Relaxed surfaces of Gd (P63/mmc)

Miller indices refer to the conventional cell with roughly a = 3.7 Å, c = 5.8 Å. A slab's termination, or an adsorbate's site, needn't be the most stable one. Unless it was free, the lattice is the bulk crystal's, which may come from another functional.

A (10-11) slab with H2O added as an adsorbate (Gd16H2O, net moment 130.8 μB), relaxed in r2SCAN with the first 8 atoms held:
19
Lattice="1.8197 6.6962 0 -7.2787 0 0 0 0 24.1859" pbc="T T F"
Gd -3.639 2.907 6.511
Gd 0 2.907 6.511
Gd -5.459 5.951 6.903
Gd -1.82 5.951 6.903
Gd -5.459 1.448 9.23
Gd -1.82 1.448 9.23
Gd -3.639 4.569 9.644
Gd 0 4.569 9.644
Gd -5.458 6.628 12.033
Gd -1.821 6.64 12.044
Gd -5.452 3.048 12.448
Gd -1.833 3.055 12.449
Gd -0.03 5.201 14.781
Gd -3.603 5.227 14.87
Gd -0.001 1.614 15.109
Gd -3.641 1.642 15.207
H -5.014 3.629 16.895
O -4.021 3.616 16.854
H -3.658 3.765 17.738

A (10-11) slab with H2O added as an adsorbate (Gd16H2O, net moment 130.7 μB), relaxed in r2SCAN with the first 8 atoms held:
19
Lattice="1.8197 6.6962 0 -7.2787 0 0 0 0 24.1859" pbc="T T F"
Gd -3.639 2.907 6.511
Gd 0 2.907 6.511
Gd -5.459 5.951 6.903
Gd -1.82 5.951 6.903
Gd -5.459 1.448 9.23
Gd -1.82 1.448 9.23
Gd -3.639 4.569 9.644
Gd 0 4.569 9.644
Gd -5.453 6.647 12.044
Gd -1.827 6.619 12.023
Gd -1.818 3.039 12.449
Gd -5.454 3.061 12.452
Gd 0.01 5.28 14.746
Gd -3.651 5.211 14.807
Gd -3.624 1.599 15.115
Gd 0.008 1.61 15.288
O -0.004 2.736 17.483
H -0.788 3.31 17.539
H 0.768 3.322 17.558

A (10-11) slab with NH3 added as an adsorbate (Gd16H3N, net moment 130.7 μB), relaxed in r2SCAN with the first 8 atoms held:
20
Lattice="1.8197 6.6962 0 -7.2787 0 0 0 0 24.1859" pbc="T T F"
Gd -3.639 2.907 6.511
Gd 0 2.907 6.511
Gd -5.459 5.951 6.903
Gd -1.82 5.951 6.903
Gd -5.459 1.448 9.23
Gd -1.82 1.448 9.23
Gd -3.639 4.569 9.644
Gd 0 4.569 9.644
Gd -5.456 6.647 12.041
Gd -1.825 6.612 12.023
Gd -1.822 3.041 12.446
Gd -5.446 3.067 12.449
Gd -3.667 5.203 14.795
Gd 0.023 5.256 14.759
Gd -3.621 1.595 15.088
Gd 0.016 1.578 15.305
N 0.046 2.197 17.776
H -0.801 2.7 18.026
H -6.443 2.813 17.951
H 0.131 1.397 18.395
